Relaxed structures from a DFT study of atomic Cl adsorbed on Rh(111) precovered with 6.0 Cl per nm²

They can include metastable forms and reference structures, such as a clean host or a free molecule. Learned potentials proposed many of the starting structures, and made any amorphous part.

A slab (Cl7Rh64), relaxed in rev-vdW-DF2 with the first 32 atoms held:
71
Lattice="10.7803 0 0 -5.3901 9.336 0 0 0 22.5" pbc="T T F"
Rh 0 1.556 6
Rh 2.695 1.556 6
Rh 5.39 1.556 6
Rh 8.085 1.556 6
Rh -1.347 3.89 6
Rh 1.347 3.89 6
Rh 4.043 3.89 6
Rh 6.738 3.89 6
Rh -2.695 6.224 6
Rh 0 6.224 6
Rh 2.695 6.224 6
Rh 5.39 6.224 6
Rh -4.043 8.558 6
Rh -1.348 8.558 6
Rh 1.348 8.558 6
Rh 4.043 8.558 6
Rh 1.347 0.778 8.2
Rh 4.043 0.778 8.2
Rh 6.738 0.778 8.2
Rh 9.433 0.778 8.2
Rh 0 3.112 8.2
Rh 2.695 3.112 8.2
Rh 5.39 3.112 8.2
Rh 8.085 3.112 8.2
Rh -1.347 5.446 8.2
Rh 1.347 5.446 8.2
Rh 4.043 5.446 8.2
Rh 6.738 5.446 8.2
Rh -2.695 7.78 8.2
Rh 0 7.78 8.2
Rh 2.695 7.78 8.2
Rh 5.39 7.78 8.2
Rh 0.003 0.002 10.361
Rh 5.382 0.012 10.371
Rh -1.348 2.337 10.362
Rh 1.334 2.329 10.386
Rh 4.03 2.346 10.404
Rh 6.744 2.335 10.373
Rh -0.013 4.684 10.374
Rh 2.687 4.655 10.374
Rh 5.394 4.668 10.368
Rh 8.075 4.663 10.413
Rh -1.366 6.997 10.372
Rh 1.35 6.995 10.364
Rh 4.047 7.014 10.378
Rh 6.725 7 10.414
Rh -2.685 9.329 10.373
Rh 2.675 9.331 10.368
Rh 8.072 1.547 12.526
Rh -0.005 1.555 12.509
Rh 4 3.877 12.539
Rh -0.001 6.223 12.521
Rh 2.683 6.235 12.521
Rh 4.032 8.545 12.535
Rh -1.349 8.571 12.525
Rh 1.353 8.559 12.526
Rh 2.701 1.552 12.566
Rh 5.392 1.566 12.55
Rh -1.341 3.913 12.566
Rh 1.335 3.9 12.562
Rh 6.762 3.86 12.571
Rh -2.725 6.213 12.574
Rh 5.397 6.254 12.558
Rh -4.021 8.558 12.563
Cl 9.285 0.659 14.422
Cl 3.939 5.526 14.411
Cl 0.059 7.821 14.407
Cl 2.034 0.438 14.543
Cl 0.036 3.887 14.54
Cl 5.993 2.664 14.553
Cl -3.086 6.057 14.821

A slab (Cl7Rh64), relaxed in rev-vdW-DF2 with the first 32 atoms held:
71
Lattice="10.7803 0 0 -5.3901 9.336 0 0 0 22.5" pbc="T T F"
Rh 0 1.556 6
Rh 2.695 1.556 6
Rh 5.39 1.556 6
Rh 8.085 1.556 6
Rh -1.347 3.89 6
Rh 1.347 3.89 6
Rh 4.043 3.89 6
Rh 6.738 3.89 6
Rh -2.695 6.224 6
Rh 0 6.224 6
Rh 2.695 6.224 6
Rh 5.39 6.224 6
Rh -4.043 8.558 6
Rh -1.348 8.558 6
Rh 1.348 8.558 6
Rh 4.043 8.558 6
Rh 1.347 0.778 8.2
Rh 4.043 0.778 8.2
Rh 6.738 0.778 8.2
Rh 9.433 0.778 8.2
Rh 0 3.112 8.2
Rh 2.695 3.112 8.2
Rh 5.39 3.112 8.2
Rh 8.085 3.112 8.2
Rh -1.347 5.446 8.2
Rh 1.347 5.446 8.2
Rh 4.043 5.446 8.2
Rh 6.738 5.446 8.2
Rh -2.695 7.78 8.2
Rh 0 7.78 8.2
Rh 2.695 7.78 8.2
Rh 5.39 7.78 8.2
Rh 0.001 0.004 10.358
Rh 2.709 0 10.37
Rh 5.388 0.015 10.372
Rh -1.347 2.334 10.36
Rh 1.336 2.33 10.383
Rh 4.032 2.347 10.405
Rh 6.744 2.338 10.373
Rh -0.011 4.684 10.371
Rh 2.688 4.655 10.376
Rh 5.387 4.668 10.379
Rh 8.076 4.66 10.404
Rh -1.361 6.999 10.37
Rh 1.357 6.993 10.371
Rh 4.056 7.004 10.404
Rh 6.729 7.01 10.382
Rh 2.681 9.324 10.37
Rh 8.073 1.547 12.525
Rh -0.008 1.555 12.509
Rh 5.393 1.567 12.548
Rh -0.013 6.224 12.521
Rh 2.705 6.219 12.547
Rh 4.03 8.538 12.544
Rh -4.017 8.579 12.548
Rh -1.342 8.574 12.522
Rh 1.36 8.553 12.53
Rh 2.703 1.553 12.56
Rh 6.757 3.848 12.56
Rh -1.348 3.91 12.56
Rh 1.32 3.9 12.555
Rh 3.987 3.892 12.564
Rh -2.703 6.227 12.552
Rh 5.42 6.268 12.565
Cl 9.267 0.642 14.43
Cl 0.029 7.809 14.411
Cl 2.027 0.477 14.549
Cl -0.042 3.874 14.543
Cl 3.396 5.176 14.548
Cl 6.001 2.64 14.558
Cl 6.841 6.158 14.552

A slab (Cl7Rh64), relaxed in rev-vdW-DF2 with the first 32 atoms held:
71
Lattice="10.7803 0 0 -5.3901 9.336 0 0 0 22.5" pbc="T T F"
Rh 0 1.556 6
Rh 2.695 1.556 6
Rh 5.39 1.556 6
Rh 8.085 1.556 6
Rh -1.347 3.89 6
Rh 1.347 3.89 6
Rh 4.043 3.89 6
Rh 6.738 3.89 6
Rh -2.695 6.224 6
Rh 0 6.224 6
Rh 2.695 6.224 6
Rh 5.39 6.224 6
Rh -4.043 8.558 6
Rh -1.348 8.558 6
Rh 1.348 8.558 6
Rh 4.043 8.558 6
Rh 1.347 0.778 8.2
Rh 4.043 0.778 8.2
Rh 6.738 0.778 8.2
Rh 9.433 0.778 8.2
Rh 0 3.112 8.2
Rh 2.695 3.112 8.2
Rh 5.39 3.112 8.2
Rh 8.085 3.112 8.2
Rh -1.347 5.446 8.2
Rh 1.347 5.446 8.2
Rh 4.043 5.446 8.2
Rh 6.738 5.446 8.2
Rh -2.695 7.78 8.2
Rh 0 7.78 8.2
Rh 2.695 7.78 8.2
Rh 5.39 7.78 8.2
Rh 0 0.008 10.365
Rh 5.39 0.015 10.373
Rh -1.345 2.332 10.367
Rh 1.34 2.333 10.367
Rh 4.034 2.348 10.405
Rh 6.745 2.336 10.376
Rh -0.011 4.685 10.37
Rh 2.689 4.657 10.377
Rh 5.388 4.668 10.378
Rh 8.076 4.658 10.403
Rh -1.363 6.998 10.367
Rh 1.357 6.994 10.37
Rh 4.055 7.005 10.403
Rh 6.727 7.011 10.381
Rh -2.68 9.334 10.369
Rh 2.683 9.324 10.37
Rh 8.083 1.537 12.542
Rh -0.003 1.558 12.506
Rh 5.388 1.563 12.548
Rh 1.325 3.905 12.545
Rh -0.018 6.222 12.522
Rh 2.701 6.218 12.544
Rh -4.027 8.573 12.54
Rh -1.346 8.571 12.524
Rh 1.357 8.551 12.526
Rh 2.708 1.552 12.552
Rh 6.758 3.844 12.562
Rh -1.356 3.907 12.553
Rh 3.989 3.894 12.565
Rh -2.704 6.227 12.552
Rh 5.416 6.267 12.564
Rh 4.026 8.546 12.556
Cl -0.009 7.784 14.408
Cl 1.848 0.55 14.517
Cl 8.972 0.459 14.515
Cl -0.057 3.672 14.515
Cl 5.95 2.666 14.555
Cl 3.361 5.177 14.551
Cl 6.835 6.167 14.553

A slab (Cl7Rh64), relaxed in rev-vdW-DF2 with the first 32 atoms held:
71
Lattice="10.7803 0 0 -5.3901 9.336 0 0 0 22.5" pbc="T T F"
Rh 0 1.556 6
Rh 2.695 1.556 6
Rh 5.39 1.556 6
Rh 8.085 1.556 6
Rh -1.347 3.89 6
Rh 1.347 3.89 6
Rh 4.043 3.89 6
Rh 6.738 3.89 6
Rh -2.695 6.224 6
Rh 0 6.224 6
Rh 2.695 6.224 6
Rh 5.39 6.224 6
Rh -4.043 8.558 6
Rh -1.348 8.558 6
Rh 1.348 8.558 6
Rh 4.043 8.558 6
Rh 1.347 0.778 8.2
Rh 4.043 0.778 8.2
Rh 6.738 0.778 8.2
Rh 9.433 0.778 8.2
Rh 0 3.112 8.2
Rh 2.695 3.112 8.2
Rh 5.39 3.112 8.2
Rh 8.085 3.112 8.2
Rh -1.347 5.446 8.2
Rh 1.347 5.446 8.2
Rh 4.043 5.446 8.2
Rh 6.738 5.446 8.2
Rh -2.695 7.78 8.2
Rh 0 7.78 8.2
Rh 2.695 7.78 8.2
Rh 5.39 7.78 8.2
Rh 2.693 0.002 10.378
Rh 8.087 0.017 10.371
Rh -1.338 2.331 10.373
Rh 1.353 2.345 10.378
Rh 4.026 2.335 10.404
Rh 6.724 2.326 10.374
Rh -2.698 4.683 10.368
Rh -0.02 4.67 10.371
Rh 2.69 4.671 10.36
Rh 5.4 4.656 10.368
Rh -1.342 7.015 10.404
Rh 1.355 6.998 10.383
Rh 4.038 7.002 10.358
Rh 6.727 7.008 10.379
Rh 0.002 9.327 10.377
Rh 5.392 9.326 10.403
Rh 0.007 1.556 12.544
Rh 5.377 1.556 12.55
Rh 8.091 1.553 12.528
Rh -1.358 3.91 12.524
Rh 4.047 3.871 12.543
Rh 6.723 3.885 12.528
Rh 2.696 6.223 12.508
Rh 5.393 6.214 12.526
Rh 2.661 1.601 12.565
Rh 1.314 3.909 12.555
Rh -2.707 6.234 12.552
Rh -0.013 6.224 12.562
Rh -4.068 8.517 12.564
Rh -1.299 8.561 12.56
Rh 1.366 8.566 12.553
Rh 4.034 8.582 12.562
Cl 8.033 3.141 14.412
Cl 4.185 5.31 14.431
Cl 0.632 5.134 14.548
Cl 2.727 8.542 14.544
Cl 4.672 0.516 14.551
Cl 1.235 1.494 14.55
Cl -3.331 7.303 14.556

A slab (Cl7Rh64), relaxed in rev-vdW-DF2 with the first 32 atoms held:
71
Lattice="10.7803 0 0 -5.3901 9.336 0 0 0 22.5" pbc="T T F"
Rh 0 1.556 6
Rh 2.695 1.556 6
Rh 5.39 1.556 6
Rh 8.085 1.556 6
Rh -1.347 3.89 6
Rh 1.347 3.89 6
Rh 4.043 3.89 6
Rh 6.738 3.89 6
Rh -2.695 6.224 6
Rh 0 6.224 6
Rh 2.695 6.224 6
Rh 5.39 6.224 6
Rh -4.043 8.558 6
Rh -1.348 8.558 6
Rh 1.348 8.558 6
Rh 4.043 8.558 6
Rh 1.347 0.778 8.2
Rh 4.043 0.778 8.2
Rh 6.738 0.778 8.2
Rh 9.433 0.778 8.2
Rh 0 3.112 8.2
Rh 2.695 3.112 8.2
Rh 5.39 3.112 8.2
Rh 8.085 3.112 8.2
Rh -1.347 5.446 8.2
Rh 1.347 5.446 8.2
Rh 4.043 5.446 8.2
Rh 6.738 5.446 8.2
Rh -2.695 7.78 8.2
Rh 0 7.78 8.2
Rh 2.695 7.78 8.2
Rh 5.39 7.78 8.2
Rh 0.001 0.014 10.368
Rh 5.386 0.004 10.361
Rh 1.354 2.347 10.397
Rh 4.044 2.335 10.362
Rh 6.727 2.332 10.385
Rh 9.417 2.336 10.381
Rh -0.009 4.67 10.368
Rh 2.697 4.662 10.376
Rh 5.396 4.686 10.373
Rh 8.089 4.658 10.411
Rh -4.026 6.995 10.373
Rh -1.333 7.003 10.406
Rh 1.341 7.014 10.38
Rh 4.039 6.998 10.368
Rh -2.712 9.328 10.374
Rh 2.705 9.332 10.367
Rh 8.074 1.536 12.549
Rh 2.668 1.565 12.546
Rh 5.377 1.557 12.51
Rh 1.385 3.882 12.539
Rh 2.712 6.237 12.525
Rh 5.394 6.223 12.526
Rh -1.363 8.538 12.547
Rh -4.04 8.573 12.531
Rh 4.042 8.56 12.519
Rh -0.003 1.562 12.552
Rh -1.378 3.858 12.573
Rh 4.055 3.907 12.559
Rh 6.731 3.907 12.57
Rh -2.659 6.21 12.567
Rh -0.004 6.258 12.559
Rh 1.364 8.564 12.551
Cl 3.825 0.692 14.428
Cl 1.454 5.554 14.417
Cl 5.381 7.835 14.405
Cl 7.334 0.403 14.542
Cl -0.543 2.714 14.542
Cl 5.387 3.905 14.54
Cl -2.273 6.178 14.816
